Relaxed structures: R32 Ga7Te10(01-12) on P3221 SiO2(10-11)

1 cell of Ga7Te10(01-12) on 4 of SiO2(10-11), with [01-1-1] along [1-210]; the film is strained by −4.7% and −4.9% in the plane and +3.0% along its normal. The learned potential PET-MAD placed the film on the substrate, for up to three pairs of terminations. DFT then relaxed up to 6 Å on each side of the interface, with the rest of the substrate held and the rest of the film rigid, and the same atoms of each slab alone.

The interface (56 Ga, 144 O, 72 Si and 80 Te atoms), relaxed in r2SCAN+rVV10:
352
Lattice="-9.748 0 0 0 -13.6808 0 0 0 64.8" pbc="T T F"
O -5.492 -11.086 6.67
O -0.618 -11.086 6.67
O -7.929 -4.245 6.67
O -3.055 -4.245 6.67
Si -6.115 -10.576 7.963
Si -1.241 -10.576 7.963
Si -8.552 -3.736 7.963
Si -3.678 -3.736 7.963
O -6.097 -8.845 8.162
O -1.223 -8.845 8.162
O -8.534 -2.004 8.162
O -3.66 -2.004 8.162
O -7.676 -10.886 8.35
O -2.802 -10.886 8.35
O -5.239 -4.046 8.35
O -0.365 -4.046 8.35
Si -6.719 -7.809 9.125
Si -1.845 -7.809 9.125
Si -9.156 -0.969 9.125
Si -4.282 -0.969 9.125
O -8.597 -13.199 9.221
O -3.723 -13.199 9.221
O -6.16 -6.359 9.221
O -1.286 -6.359 9.221
Si -8.653 -11.535 9.412
Si -3.779 -11.535 9.412
O -5.29 -11.012 9.358
O -0.416 -11.012 9.358
Si -6.216 -4.695 9.412
Si -1.342 -4.695 9.412
O -7.727 -4.172 9.358
O -2.853 -4.172 9.358
O -8.015 -8.167 9.967
O -3.141 -8.167 9.967
O -5.578 -1.326 9.967
O -0.704 -1.326 9.967
O -8.117 -11.27 10.919
O -3.243 -11.27 10.919
O -5.68 -4.429 10.919
O -0.806 -4.429 10.919
Si -8.625 -7.775 11.441
Si -3.751 -7.775 11.441
Si -6.188 -0.934 11.441
Si -1.314 -0.934 11.441
O -6.204 -13.022 11.545
O -1.33 -13.022 11.545
O -5.261 -8.377 11.537
O -0.387 -8.377 11.537
O -8.641 -6.181 11.545
O -3.767 -6.181 11.545
O -7.698 -1.536 11.537
O -2.824 -1.536 11.537
Si -7.153 -11.819 12.071
Si -2.279 -11.819 12.071
Si -9.59 -4.979 12.071
Si -4.716 -4.979 12.071
O -6.204 -10.635 12.616
O -1.33 -10.635 12.616
O -7.673 -8.429 12.557
O -2.799 -8.429 12.557
O -8.641 -3.795 12.616
O -3.767 -3.795 12.616
O -5.236 -1.588 12.557
O -0.362 -1.588 12.557
Si -6.179 -9.024 12.742
Si -1.305 -9.024 12.742
Si -8.616 -2.183 12.742
Si -3.742 -2.183 12.742
O -8.073 -12.416 13.252
O -3.199 -12.416 13.252
O -5.636 -5.576 13.252
O -0.762 -5.576 13.252
O -5.636 -8.64 14.211
O -0.762 -8.64 14.211
O -8.073 -1.8 14.211
O -3.199 -1.8 14.211
Si -8.616 -12.033 14.721
Si -3.742 -12.033 14.721
Si -6.179 -5.192 14.721
Si -1.305 -5.192 14.721
O -8.641 -10.421 14.847
O -3.767 -10.421 14.847
O -6.204 -3.581 14.847
O -1.33 -3.581 14.847
O -5.219 -12.647 14.916
O -0.345 -12.647 14.916
O -7.656 -5.807 14.916
O -2.782 -5.807 14.916
Si -9.575 -9.226 15.392
Si -4.701 -9.226 15.392
Si -7.138 -2.385 15.392
Si -2.264 -2.385 15.392
O -7.656 -12.645 15.869
O -2.782 -12.645 15.869
O -8.641 -8.031 15.937
O -3.767 -8.031 15.937
O -5.219 -5.804 15.869
O -0.345 -5.804 15.869
O -6.204 -1.19 15.937
O -1.33 -1.19 15.937
Si -6.179 -13.259 16.064
Si -1.305 -13.259 16.064
Si -8.616 -6.419 16.064
Si -3.742 -6.419 16.064
O -5.636 -9.812 16.574
O -0.762 -9.812 16.574
O -8.073 -2.971 16.574
O -3.199 -2.971 16.574
O -5.636 -12.876 17.532
O -0.762 -12.876 17.532
O -8.073 -6.035 17.532
O -3.199 -6.035 17.532
Si -6.179 -9.428 18.042
Si -1.305 -9.428 18.042
Si -8.616 -2.588 18.042
Si -3.742 -2.588 18.042
O -7.656 -10.043 18.237
O -2.782 -10.043 18.237
O -6.204 -7.816 18.169
O -1.33 -7.816 18.169
O -5.219 -3.202 18.237
O -0.345 -3.202 18.237
O -8.641 -0.976 18.169
O -3.767 -0.976 18.169
Si -9.575 -13.462 18.714
Si -4.701 -13.462 18.714
Si -7.138 -6.621 18.714
Si -2.264 -6.621 18.714
O -5.219 -10.04 19.191
O -0.345 -10.04 19.191
O -7.656 -3.2 19.191
O -2.782 -3.2 19.191
O -8.641 -12.267 19.259
O -3.767 -12.267 19.259
O -6.204 -5.426 19.259
O -1.33 -5.426 19.259
Si -8.616 -10.655 19.386
Si -3.742 -10.655 19.386
Si -6.179 -3.814 19.386
Si -1.305 -3.814 19.386
O -8.073 -7.207 19.895
O -3.199 -7.207 19.895
O -5.636 -0.367 19.895
O -0.762 -0.367 19.895
O -8.073 -10.271 20.854
O -3.199 -10.271 20.854
O -5.636 -3.431 20.854
O -0.762 -3.431 20.854
Si -6.244 -13.643 21.326
Si -8.633 -6.751 21.324
Si -1.331 -13.621 21.356
O -0.402 -7.241 21.394
Si -3.783 -6.814 21.352
O -7.706 -0.603 21.375
O -1.316 -12.017 21.455
O -8.493 -5.16 21.458
O -3.773 -5.211 21.482
O -6.217 -12.057 21.551
O -5.311 -7.353 21.58
O -2.852 -0.473 21.641
Si -2.162 -10.754 21.995
Si -9.515 -4.002 21.991
Si -4.711 -4.024 22.037
Si -7.173 -10.841 22.073
O -1.126 -9.552 22.277
O -6.234 -9.612 22.538
Si -1.293 -7.979 22.536
O -2.819 -7.482 22.474
O -8.603 -2.782 22.496
O -3.767 -2.788 22.46
O -0.35 -0.562 22.479
Si -8.628 -1.183 22.592
O -7.808 -7.477 22.709
O -5.367 -0.619 22.706
Si -6.11 -8.042 22.807
Si -3.691 -1.231 22.799
O -0.668 -4.687 23.116
O -8.128 -11.399 23.24
O -5.69 -4.563 23.195
O -2.975 -11.076 23.311
O -0.551 -7.618 23.923
O -7.816 -0.734 23.917
O -5.546 -7.634 24.226
Si -8.753 -7.795 24.308
Si -6.272 -0.915 24.314
O -3.28 -0.942 24.295
Si -1.3 -4.154 24.523
O -1.208 -2.533 24.488
O -5.116 -11.303 24.624
O -2.824 -4.676 24.587
O -5.824 -2.4 24.59
O -8.359 -9.283 24.653
Si -6.115 -4 24.671
Si -8.512 -10.918 24.767
Si -3.59 -10.782 24.787
O -7.673 -4.214 24.965
O -3.631 -9.199 25.137
O -0.236 -11.336 25.19
O -8.282 -6.669 25.281
O -5.849 -13.605 25.443
Si -2.066 -1.429 25.403
O -1.173 -0.072 25.474
Si -4.633 -7.99 25.627
O -0.38 -4.798 25.678
O -2.706 -11.611 25.826
O -7.458 -11.547 25.783
O -5.199 -4.663 25.78
Si -5.909 -12.014 25.862
O -3.652 -6.729 25.921
Si -8.578 -5.18 25.933
Si -3.634 -5.102 25.973
Si -1.238 -12.258 26.136
O -5.173 -11.747 27.206
O -2.957 -4.318 27.166
Te -6.279 -8.279 27.44
O -8.185 -5.187 27.448
Ga -2.485 -2.54 27.564
O -0.905 -12.28 27.678
Ga -5.318 -10.426 28.496
Te -3.88 -0.659 28.863
Ga -8.784 -4.509 29.042
Ga -1.931 -12.506 29.231
Te -0.458 -2.476 29.159
Te -2.967 -10.128 29.612
Te -4.608 -4.908 29.691
Te -6.659 -12.022 30.055
Te -9.317 -9.132 30.679
Te -7.327 -5.706 30.761
Te -7.001 -1.646 31.276
Te -0.54 -13.213 31.401
Ga -4.802 -10.784 31.506
Ga -4.509 -1.118 31.455
Ga -8.518 -11.292 31.816
Ga -3.51 -4.815 31.998
Ga -7.641 -8.06 32.242
Te -1.49 -6.341 32.175
Te -5.118 -8.421 32.392
Ga -7.154 -3.797 32.638
Te -2.754 -2.404 32.846
Te -4.368 -12.719 33.128
Ga -1.813 -12.34 33.614
Te -1.912 -9.728 33.711
Te -5.334 -5.133 33.945
Te -9.262 -3.381 34.121
Te -7.704 -11.522 34.287
Ga -0.554 -5.759 34.559
Te -8.228 -7.371 34.7
Ga -4.388 -2.879 34.937
Ga -9.337 -9.711 34.982
Te -6.09 -1.102 35.601
Te -1.212 -0.164 35.599
Ga -2.833 -9.706 36.215
Ga -7.794 -2.877 36.258
Te -3.934 -7.362 36.491
Ga -1.855 -5.755 36.64
Te -4.469 -11.514 36.909
Te -2.904 -3.375 37.067
Te -6.797 -5.068 37.378
Te -0.519 -9.762 37.473
Ga -0.527 -12.375 37.606
Te -7.712 -12.536 38.129
Te -9.399 -2.314 38.319
Te -7.098 -8.461 38.697
Ga -4.916 -3.829 38.72
Ga -4.662 -7.815 39.001
Te -0.648 -6.402 38.95
Ga -8.549 -4.607 39.324
Ga -3.72 -11.445 39.356
Te -1.877 -13.244 39.737
Ga -7.606 -0.973 39.67
Ga -7.344 -10.663 39.951
Te -5.177 -1.633 39.987
Te -2.875 -9.157 40.364
Te -4.559 -5.699 40.544
Ga -2 -5.535 41.078
Te -2.002 -2.923 41.207
Te -5.477 -11.91 41.3
Te -9.363 -10.221 41.606
Te -7.805 -4.682 41.772
Ga -0.655 -12.599 42.044
Te -8.329 -0.531 42.185
Ga -4.489 -9.719 42.422
Ga -9.438 -2.87 42.467
Te -6.191 -7.942 43.086
Te -1.314 -7.005 43.084
Ga -7.895 -9.717 43.743
Ga -2.934 -2.866 43.7
Te -4.035 -0.521 43.976
Ga -1.956 -12.596 44.125
Te -4.57 -4.674 44.394
Te -3.005 -10.215 44.552
Te -6.898 -11.909 44.863
Te -0.621 -2.922 44.958
Ga -0.628 -5.535 45.091
Te -7.813 -5.696 45.614
Te -9.5 -9.155 45.804
Ga -5.017 -10.669 46.205
Te -7.2 -1.621 46.182
Te -0.749 -13.242 46.435
Ga -4.763 -0.974 46.486
Ga -8.65 -11.447 46.809
Ga -3.821 -4.605 46.842
Ga -7.707 -7.813 47.155
Te -1.978 -6.403 47.222
Ga -7.445 -3.823 47.436
Te -5.278 -8.474 47.473
Te -2.976 -2.316 47.849
Te -4.66 -12.539 48.029
Ga -2.101 -12.375 48.563
Te -2.103 -9.763 48.692
Te -5.578 -5.07 48.785
Te -9.464 -3.381 49.091
Te -7.906 -11.522 49.257
Ga -0.756 -5.759 49.529
Te -8.43 -7.371 49.67
Ga -4.59 -2.879 49.907
Ga -9.54 -9.711 49.952
Te -6.292 -1.102 50.571
Te -1.415 -0.164 50.569
Ga -3.035 -9.706 51.185
Ga -7.997 -2.877 51.228
Te -4.136 -7.362 51.461
Ga -2.057 -5.755 51.61
Te -4.671 -11.514 51.88
Te -3.106 -3.375 52.037
Te -7 -5.068 52.349
Te -0.705 -9.716 52.419
Ga -0.739 -12.335 52.543
Te -7.949 -12.389 53.25
Te -9.557 -2.275 53.309
Ga -5.112 -3.838 53.719
Te -7.304 -8.426 53.808
Ga -4.819 -7.887 53.976
Te -0.942 -6.353 53.967
Ga -8.779 -4.641 54.258
Ga -4.062 -11.414 54.41
Te -2.165 -13.294 54.576
Ga -7.704 -0.918 54.608
Te -5.295 -1.605 54.946
Te -2.901 -9.192 55.097
Ga -7.521 -10.545 55.248
Te -4.814 -5.758 55.541
Ga -0.377 -12.422 56.222
Ga -2.273 -5.43 56.174
Te -5.63 -11.812 56.419
Te -2.44 -2.873 56.622
Te -8.041 -4.699 56.728
Te -9.553 -10.077 56.836
Ga -9.728 -2.822 56.954
Te -8.498 -0.536 57.186
Ga -3.877 -8.111 57.578
Te -1.505 -6.84 58.134

The strained slab of R32 Ga7Te10(01-12) alone (56 Ga and 80 Te atoms), relaxed in r2SCAN+rVV10:
136
Lattice="-9.748 0 0 0 -13.6808 0 0 0 44.8" pbc="T T F"
Te -6.366 -7.854 7.14
Ga -7.452 -9.334 8.649
Te -3.91 -0.512 8.562
Te -3.006 -10.095 8.743
Ga -2.733 -2.82 8.753
Te -0.252 -2.805 8.794
Te -4.225 -4.852 8.972
Te -6.833 -11.798 9.37
Ga -2.296 -12.372 9.503
Ga -0.484 -5.279 9.686
Te -7.644 -5.603 10.159
Te -9.443 -9.088 10.401
Ga -4.828 -10.515 10.559
Te -7.097 -1.598 10.73
Te -0.526 -13.285 11.148
Ga -4.703 -0.922 11.145
Ga -8.484 -11.342 11.394
Ga -3.688 -4.606 11.487
Ga -7.642 -7.702 11.732
Te -1.775 -6.302 11.848
Te -5.16 -8.35 11.873
Ga -7.351 -3.796 12.026
Te -2.848 -2.26 12.403
Te -4.484 -12.365 12.478
Ga -1.935 -12.273 13.206
Te -1.965 -9.661 13.29
Te -5.449 -5.002 13.395
Te -9.318 -3.299 13.695
Te -7.76 -11.441 13.861
Ga -0.609 -5.677 14.133
Te -8.284 -7.29 14.274
Ga -4.444 -2.797 14.511
Ga -9.393 -9.629 14.556
Te -6.145 -1.021 15.175
Te -1.268 -0.083 15.173
Ga -2.888 -9.625 15.789
Ga -7.85 -2.795 15.832
Te -3.99 -7.28 16.065
Ga -1.911 -5.674 16.214
Te -4.525 -11.432 16.483
Te -2.959 -3.293 16.641
Te -0.575 -9.681 17.047
Te -6.853 -4.987 16.952
Ga -0.583 -12.293 17.18
Te -7.768 -12.455 17.703
Te -9.455 -2.233 17.893
Te -7.154 -8.38 18.271
Ga -4.972 -3.747 18.294
Te -0.704 -6.32 18.524
Ga -4.717 -7.733 18.575
Ga -3.776 -11.364 18.931
Ga -8.605 -4.525 18.898
Ga -7.662 -0.891 19.244
Te -1.932 -13.162 19.311
Ga -7.4 -10.582 19.525
Te -5.233 -1.552 19.562
Te -2.931 -9.075 19.938
Te -4.615 -5.617 20.118
Ga -2.056 -5.453 20.652
Te -2.058 -2.841 20.781
Te -5.533 -11.829 20.874
Te -9.419 -10.139 21.18
Te -7.861 -4.6 21.346
Ga -0.711 -12.518 21.618
Te -8.385 -0.449 21.759
Ga -4.545 -9.638 21.996
Ga -9.494 -2.789 22.041
Te -6.246 -7.861 22.66
Te -1.369 -6.923 22.659
Ga -7.951 -9.635 23.317
Ga -2.99 -2.784 23.274
Te -4.091 -0.44 23.55
Ga -2.012 -12.514 23.699
Te -4.626 -4.592 23.968
Te -3.061 -10.134 24.126
Te -6.954 -11.827 24.437
Te -0.676 -2.841 24.532
Ga -0.684 -5.453 24.665
Te -7.869 -5.614 25.188
Te -9.556 -9.073 25.378
Ga -5.073 -10.588 25.779
Te -7.255 -1.539 25.756
Te -0.805 -13.161 26.009
Ga -4.818 -0.893 26.06
Ga -8.706 -11.366 26.383
Ga -3.877 -4.523 26.416
Ga -7.763 -7.732 26.729
Te -2.034 -6.322 26.796
Te -5.334 -8.392 27.047
Ga -7.501 -3.741 27.01
Te -3.032 -2.235 27.423
Te -4.716 -12.457 27.603
Ga -2.157 -12.294 28.137
Te -2.159 -9.682 28.266
Te -5.634 -4.989 28.359
Te -9.52 -3.299 28.665
Te -7.962 -11.441 28.831
Ga -0.812 -5.677 29.103
Te -8.486 -7.29 29.244
Ga -9.595 -9.629 29.526
Ga -4.646 -2.797 29.481
Te -6.348 -1.021 30.145
Te -1.47 -0.083 30.143
Ga -3.091 -9.625 30.759
Ga -8.052 -2.795 30.802
Te -4.192 -7.28 31.035
Ga -2.113 -5.674 31.184
Te -4.727 -11.432 31.453
Te -3.162 -3.293 31.611
Te -7.055 -4.987 31.923
Te -0.761 -9.634 31.993
Ga -0.795 -12.253 32.117
Te -8.005 -12.308 32.825
Te -9.613 -2.194 32.883
Ga -5.167 -3.756 33.294
Te -7.359 -8.345 33.382
Ga -4.875 -7.806 33.55
Te -0.998 -6.271 33.541
Ga -8.835 -4.56 33.832
Ga -4.118 -11.333 33.984
Te -2.221 -13.213 34.15
Ga -7.76 -0.836 34.182
Te -5.351 -1.524 34.52
Te -2.957 -9.11 34.671
Ga -7.577 -10.463 34.822
Te -4.87 -5.676 35.115
Ga -2.329 -5.348 35.748
Ga -0.433 -12.34 35.796
Te -5.686 -11.731 35.993
Te -2.496 -2.792 36.196
Te -8.097 -4.617 36.302
Te -9.609 -9.996 36.41
Ga -0.036 -2.74 36.528
Te -8.554 -0.454 36.76
Ga -3.933 -8.03 37.153
Te -1.56 -6.758 37.708

The interface (56 Ga, 144 O, 72 Si and 80 Te atoms), relaxed in r2SCAN+rVV10:
352
Lattice="-9.748 0 0 0 -13.6808 0 0 0 64" pbc="T T F"
O -6.531 -13.539 7.259
O -1.657 -13.539 7.259
O -8.968 -6.699 7.259
O -4.094 -6.699 7.259
O -6.568 -8.196 7.406
O -1.694 -8.196 7.406
O -9.005 -1.355 7.406
O -4.131 -1.355 7.406
Si -7.606 -6.988 7.87
Si -2.732 -6.988 7.87
Si -5.169 -0.148 7.87
Si -0.295 -0.148 7.87
O -8.046 -10.364 7.991
O -3.172 -10.364 7.991
O -5.609 -3.524 7.991
O -0.735 -3.524 7.991
Si -6.868 -9.377 8.449
Si -1.994 -9.377 8.449
Si -9.306 -2.536 8.449
Si -4.431 -2.536 8.449
O -9.238 -12.634 8.604
O -4.364 -12.634 8.604
O -6.801 -5.794 8.604
O -1.927 -5.794 8.604
Si -9.078 -11.102 8.997
Si -4.204 -11.102 8.997
O -5.615 -10.239 9.013
O -0.741 -10.239 9.013
Si -6.641 -4.262 8.997
Si -1.767 -4.262 8.997
O -8.052 -3.399 9.013
O -3.178 -3.399 9.013
O -7.765 -8.199 9.448
O -2.891 -8.199 9.448
O -5.328 -1.358 9.448
O -0.454 -1.358 9.448
O -8.293 -11.072 10.446
O -3.419 -11.072 10.446
O -5.856 -4.232 10.446
O -0.982 -4.232 10.446
O -6.335 -12.984 10.817
O -1.461 -12.984 10.817
Si -8.576 -7.757 10.838
Si -3.702 -7.757 10.838
O -8.772 -6.143 10.817
O -3.898 -6.143 10.817
Si -6.139 -0.916 10.838
Si -1.265 -0.916 10.838
O -5.158 -8.42 11.039
O -0.284 -8.42 11.039
O -7.595 -1.58 11.039
O -2.721 -1.58 11.039
Si -7.229 -11.776 11.456
Si -2.355 -11.776 11.456
Si -9.666 -4.936 11.456
Si -4.792 -4.936 11.456
O -6.204 -10.635 12.035
O -1.33 -10.635 12.035
O -7.618 -8.309 12.014
O -2.744 -8.309 12.014
O -8.641 -3.795 12.035
O -3.767 -3.795 12.035
O -5.181 -1.468 12.014
O -0.307 -1.468 12.014
Si -6.179 -9.024 12.162
Si -1.305 -9.024 12.162
Si -8.616 -2.183 12.162
Si -3.742 -2.183 12.162
O -8.073 -12.416 12.672
O -3.199 -12.416 12.672
O -5.636 -5.576 12.672
O -0.762 -5.576 12.672
O -5.636 -8.64 13.63
O -0.762 -8.64 13.63
O -8.073 -1.8 13.63
O -3.199 -1.8 13.63
Si -8.616 -12.033 14.14
Si -3.742 -12.033 14.14
Si -6.179 -5.192 14.14
Si -1.305 -5.192 14.14
O -5.219 -12.647 14.335
O -0.345 -12.647 14.335
O -8.641 -10.421 14.267
O -3.767 -10.421 14.267
O -7.656 -5.807 14.335
O -2.782 -5.807 14.335
O -6.204 -3.581 14.267
O -1.33 -3.581 14.267
Si -9.575 -9.226 14.812
Si -4.701 -9.226 14.812
Si -7.138 -2.385 14.812
Si -2.264 -2.385 14.812
O -7.656 -12.645 15.288
O -2.782 -12.645 15.288
O -5.219 -5.804 15.288
O -0.345 -5.804 15.288
O -8.641 -8.031 15.357
O -3.767 -8.031 15.357
O -6.204 -1.19 15.357
O -1.33 -1.19 15.357
Si -6.179 -13.259 15.483
Si -1.305 -13.259 15.483
Si -8.616 -6.419 15.483
Si -3.742 -6.419 15.483
O -5.636 -9.812 15.993
O -0.762 -9.812 15.993
O -8.073 -2.971 15.993
O -3.199 -2.971 15.993
O -5.636 -12.876 16.951
O -0.762 -12.876 16.951
O -8.073 -6.035 16.951
O -3.199 -6.035 16.951
Si -6.179 -9.428 17.462
Si -1.305 -9.428 17.462
Si -8.616 -2.588 17.462
Si -3.742 -2.588 17.462
O -6.204 -7.816 17.588
O -1.33 -7.816 17.588
O -8.641 -0.976 17.588
O -3.767 -0.976 17.588
O -7.656 -10.043 17.657
O -2.782 -10.043 17.657
O -5.219 -3.202 17.657
O -0.345 -3.202 17.657
Si -9.575 -13.462 18.133
Si -4.701 -13.462 18.133
Si -7.138 -6.621 18.133
Si -2.264 -6.621 18.133
O -5.219 -10.04 18.61
O -0.345 -10.04 18.61
O -7.656 -3.2 18.61
O -2.782 -3.2 18.61
O -8.641 -12.267 18.678
O -3.767 -12.267 18.678
O -6.204 -5.426 18.678
O -1.33 -5.426 18.678
Si -8.616 -10.655 18.805
Si -3.742 -10.655 18.805
Si -6.179 -3.814 18.805
Si -1.305 -3.814 18.805
O -8.073 -7.207 19.315
O -3.199 -7.207 19.315
O -5.636 -0.367 19.315
O -0.762 -0.367 19.315
O -8.073 -10.271 20.273
O -3.199 -10.271 20.273
O -5.636 -3.431 20.273
O -0.762 -3.431 20.273
Si -6.19 -13.677 20.788
Si -1.266 -13.611 20.778
O -1.209 -11.992 20.825
Si -8.566 -6.8 20.801
Si -3.734 -6.813 20.79
O -8.539 -5.176 20.836
O -3.788 -5.204 20.944
O -6.246 -12.072 20.969
O -7.668 -0.587 21.018
O -2.779 -0.448 20.956
O -5.196 -7.43 21.055
O -0.297 -7.363 21.1
Si -2.183 -10.842 21.395
Si -9.489 -4.001 21.395
Si -4.649 -3.936 21.439
Si -7.17 -10.854 21.473
O -3.626 -2.762 21.84
O -2.762 -7.419 21.915
O -5.219 -0.638 21.905
O -0.339 -0.557 21.945
O -6.191 -9.68 21.958
O -1.281 -9.635 21.959
O -7.613 -7.413 21.955
O -8.617 -2.792 21.995
Si -3.702 -1.159 22.074
Si -6.163 -8.085 22.173
Si -1.302 -8.03 22.182
Si -8.618 -1.184 22.186
O -3.049 -11.533 22.579
O -0.586 -4.683 22.604
O -8.159 -11.311 22.673
O -5.58 -4.309 22.702
O -3.201 -0.817 23.551
O -5.697 -7.862 23.702
O -0.945 -7.717 23.72
O -8.097 -0.82 23.669
Si -3.626 -11.054 23.996
O -3.547 -9.443 24.034
Si -1.231 -4.141 23.96
O -1.234 -2.547 24.036
O -2.689 -4.788 24.107
O -5.159 -11.517 24.178
Si -8.7 -11.089 24.171
Si -6.139 -4.057 24.184
O -7.601 -4.753 24.274
O -0.28 -11.996 24.373
O -9.038 -9.563 24.512
O -6.321 -2.527 24.589
Si -4.512 -8.318 24.717
Si -2.448 -1.639 24.748
Si -9.742 -8.182 24.945
O -3.596 -7.007 24.905
O -8.574 -7.05 24.977
Si -7.184 -1.212 24.966
O -2.747 -11.703 25.214
O -7.592 -11.572 25.241
Si -3.67 -5.435 25.198
O -5.172 -4.868 25.202
O -0.297 -4.753 25.232
O -6.086 -0.044 25.209
Si -8.521 -5.5 25.339
Si -1.365 -12.512 25.444
Si -6.074 -12.121 25.377
O -1.568 -0.405 25.436
O -3.3 -2.523 25.699
O -5.032 -8.862 26.137
O -8.081 -1.392 26.285
O -0.714 -8.257 26.372
Ga -0.66 -4.384 27.246
Ga -5.251 -11.604 27.533
Te -2.988 -5.486 27.593
Te -3.68 -9.48 27.677
Te -0.287 -12.042 27.753
Te -8.075 -5.237 27.771
Ga -8.872 -0.844 27.821
Ga -1.442 -7.616 27.914
Te -1.388 -2.09 27.915
Te -4.206 -0.183 28.428
Te -5.68 -7.524 29.431
Ga -2.195 -12.701 29.604
Te -6.893 -11.224 29.574
Te -7.663 -1.58 30.061
Te -4.521 -3.416 30.263
Ga -2.017 -2.914 30.347
Te -2.645 -10.276 30.44
Ga -0.939 -6.942 30.362
Ga -5.811 -13.451 30.498
Ga -5.186 -9.679 30.825
Te -8.748 -8.467 30.983
Ga -4.668 -5.828 31.127
Te -0.228 -4.469 31.382
Te -1.808 -0.658 31.673
Ga -8.966 -0.692 32.242
Te -9.056 -11.751 32.394
Te -2.762 -7.116 32.373
Te -6.652 -5.407 32.794
Te -5.093 -13.548 32.96
Ga -7.691 -7.784 33.231
Te -5.617 -9.397 33.373
Ga -1.778 -4.905 33.609
Ga -6.727 -11.737 33.655
Te -3.479 -3.128 34.273
Te -8.35 -2.19 34.272
Ga -0.222 -11.732 34.887
Ga -5.184 -4.902 34.931
Te -1.323 -9.388 35.163
Ga -8.992 -7.781 35.312
Te -1.859 -13.54 35.582
Te -0.293 -5.401 35.74
Te -7.657 -11.788 36.146
Te -4.187 -7.094 36.051
Ga -7.664 -0.72 36.279
Te -5.102 -0.881 36.801
Te -6.789 -4.34 36.992
Te -4.488 -10.487 37.369
Ga -2.305 -5.854 37.393
Te -7.785 -8.428 37.623
Ga -2.051 -9.84 37.674
Ga -1.109 -13.471 38.029
Ga -5.939 -6.633 37.996
Ga -4.995 -2.998 38.343
Te -9.014 -1.589 38.41
Ga -4.734 -12.689 38.624
Te -2.566 -3.659 38.66
Te -0.264 -11.183 39.037
Te -1.949 -7.724 39.217
Ga -9.138 -7.561 39.751
Te -9.139 -4.949 39.879
Te -2.866 -0.256 39.973
Te -6.753 -12.247 40.279
Te -5.194 -6.707 40.445
Ga -7.792 -0.944 40.716
Te -5.718 -2.557 40.858
Ga -1.879 -11.745 41.095
Ga -6.828 -4.896 41.14
Te -3.58 -9.968 41.758
Te -8.451 -9.031 41.757
Ga -5.285 -11.743 42.416
Ga -0.323 -4.892 42.372
Te -1.425 -2.547 42.649
Ga -9.094 -0.941 42.797
Te -1.96 -6.699 43.067
Te -0.394 -12.241 43.225
Te -4.288 -0.254 43.536
Te -7.758 -4.948 43.631
Ga -7.765 -7.56 43.764
Te -5.203 -7.722 44.286
Te -6.89 -11.181 44.477
Ga -2.407 -12.695 44.878
Te -4.589 -3.647 44.855
Te -7.886 -1.587 45.108
Ga -2.152 -3 45.159
Ga -6.04 -13.473 45.481
Ga -1.211 -6.631 45.514
Ga -5.096 -9.839 45.828
Te -9.115 -8.429 45.895
Te -2.667 -10.5 46.145
Ga -4.835 -5.849 46.109
Te -0.365 -4.342 46.522
Te -2.05 -0.884 46.702
Ga -9.239 -0.72 47.236
Te -9.241 -11.789 47.364
Te -2.967 -7.096 47.458
Te -6.854 -5.407 47.764
Te -5.296 -13.548 47.93
Ga -7.893 -7.784 48.202
Te -5.819 -9.397 48.343
Ga -6.929 -11.737 48.625
Ga -1.98 -4.905 48.58
Te -3.681 -3.128 49.243
Te -8.552 -2.19 49.242
Ga -0.424 -11.732 49.857
Ga -5.386 -4.902 49.901
Te -1.526 -9.388 50.134
Ga -9.195 -7.781 50.283
Te -2.061 -13.54 50.552
Te -0.495 -5.401 50.71
Te -4.389 -7.094 51.021
Te -7.843 -11.742 51.092
Ga -7.876 -0.68 51.215
Te -5.339 -0.735 51.923
Te -6.947 -4.301 51.981
Ga -2.501 -5.864 52.392
Te -4.693 -10.452 52.481
Ga -2.208 -9.913 52.648
Te -8.08 -8.379 52.639
Ga -6.168 -6.667 52.93
Ga -1.451 -13.44 53.083
Te -9.303 -1.639 53.249
Ga -5.094 -2.943 53.281
Te -2.685 -3.631 53.618
Te -0.291 -11.217 53.77
Ga -4.911 -12.57 53.921
Te -2.203 -7.784 54.214
Ga -9.411 -7.456 54.846
Ga -7.514 -0.767 54.894
Te -3.019 -0.157 55.092
Te -9.577 -4.899 55.295
Te -5.43 -6.725 55.401
Te -6.943 -12.103 55.509
Ga -7.118 -4.848 55.626
Te -5.888 -2.561 55.859
Ga -1.266 -10.137 56.251
Te -8.642 -8.866 56.807
